Relaxed structures: Fm-3m Yb(110) on F-43m TbNiSb(110)

3 cells of Yb(110) on 2 of TbNiSb(110), with [1-1-2] along [001]; the film is strained by −3.6% and −3.6% in the plane and +2.1% along its normal. The learned potential PET-MAD placed the film on the substrate, for up to three pairs of terminations. DFT then relaxed up to 6 Å on each side of the interface, with the rest of the substrate held and the rest of the film rigid, and the same atoms of each slab alone.

The interface (Ni20Sb20Tb20Yb21), relaxed in r2SCAN+rVV10:
81
Lattice="0 6.3159 0 -8.932 0 0 0 0 48" pbc="T T F"
Sb -6.699 0.065 6.703
Sb -2.233 0.065 6.703
Tb -6.702 3.202 6.763
Tb -2.236 3.202 6.763
Ni -4.47 1.513 6.954
Ni -0.004 1.513 6.954
Sb -4.468 3.17 8.988
Sb -0.002 3.17 8.988
Ni -6.699 4.714 9.005
Ni -2.233 4.714 9.005
Tb -4.466 6.309 9.011
Tb 0.001 6.309 9.011
Sb -6.699 0 11.236
Sb -2.233 0 11.236
Ni -4.466 1.579 11.236
Ni 0 1.579 11.236
Tb -6.699 3.158 11.236
Tb -2.233 3.158 11.236
Tb -4.466 0 13.47
Tb 0 0 13.47
Sb -4.466 3.158 13.47
Sb 0 3.158 13.47
Ni -6.699 4.737 13.47
Ni -2.233 4.737 13.47
Sb -6.699 0 15.703
Sb -2.233 0 15.703
Ni -4.466 1.579 15.703
Ni 0 1.579 15.703
Tb -6.699 3.158 15.703
Tb -2.233 3.158 15.703
Tb -4.466 0 17.936
Tb 0 0 17.936
Sb -4.466 3.158 17.936
Sb 0 3.158 17.936
Ni -6.699 4.737 17.936
Ni -2.233 4.737 17.936
Sb -6.699 0 20.169
Sb -2.233 0 20.169
Ni -4.466 1.579 20.169
Ni 0 1.579 20.169
Tb -6.699 3.158 20.169
Tb -2.233 3.158 20.169
Sb -8.923 3.16 22.424
Sb -4.476 3.158 22.423
Ni -6.698 4.732 22.386
Ni -2.235 4.709 22.419
Tb -4.427 6.314 22.392
Tb -0.039 6.312 22.394
Sb -6.687 0.101 24.461
Ni -8.924 1.574 24.614
Ni -4.471 1.56 24.643
Tb -2.242 3.186 24.668
Tb -6.687 3.259 24.74
Sb -2.252 6.312 24.724
Tb -4.743 6.034 26.844
Tb -8.686 6.07 26.755
Sb -0.011 2.933 26.876
Sb -4.459 2.974 26.929
Ni -2.274 4.763 27.094
Ni -6.737 4.387 27.818
Yb -2.315 1.279 28.406
Yb -6.677 2.058 29.027
Yb -0.542 4.514 29.39
Yb -3.802 4.131 29.928
Yb -6.747 5.54 30.692
Yb -0.542 1.502 31.111
Yb -3.87 0.843 32.193
Yb -6.826 2.761 32.67
Yb -1.013 4.8 32.728
Yb -1.025 1.793 34.351
Yb -4.002 3.898 34.351
Yb -6.98 6.003 34.351
Yb -4.004 0.737 36.399
Yb -6.981 2.842 36.399
Yb -1.026 4.947 36.399
Yb -1.028 1.786 38.364
Yb -4.006 3.891 38.364
Yb -6.983 5.997 38.364
Yb -4.003 0.731 40.432
Yb -6.981 2.836 40.432
Yb -1.026 4.941 40.432

The strained slab of Fm-3m Yb(110) alone (Yb21), relaxed in r2SCAN+rVV10:
21
Lattice="0 6.3159 0 -8.932 0 0 0 0 25.6" pbc="T T F"
Yb -4.011 0.643 7.282
Yb -6.995 2.739 7.284
Yb -1.035 4.852 7.285
Yb -1.036 1.692 9.185
Yb -4.014 3.798 9.182
Yb -6.99 5.901 9.183
Yb -4.011 0.639 10.989
Yb -6.989 2.743 10.99
Yb -1.034 4.849 10.99
Yb -1.031 1.69 12.811
Yb -4.008 3.795 12.811
Yb -6.986 5.9 12.811
Yb -4.01 0.634 14.86
Yb -6.987 2.739 14.86
Yb -1.032 4.844 14.86
Yb -1.034 1.683 16.825
Yb -4.012 3.788 16.825
Yb -6.989 5.894 16.825
Yb -4.01 0.628 18.893
Yb -6.987 2.733 18.893
Yb -1.032 4.838 18.893
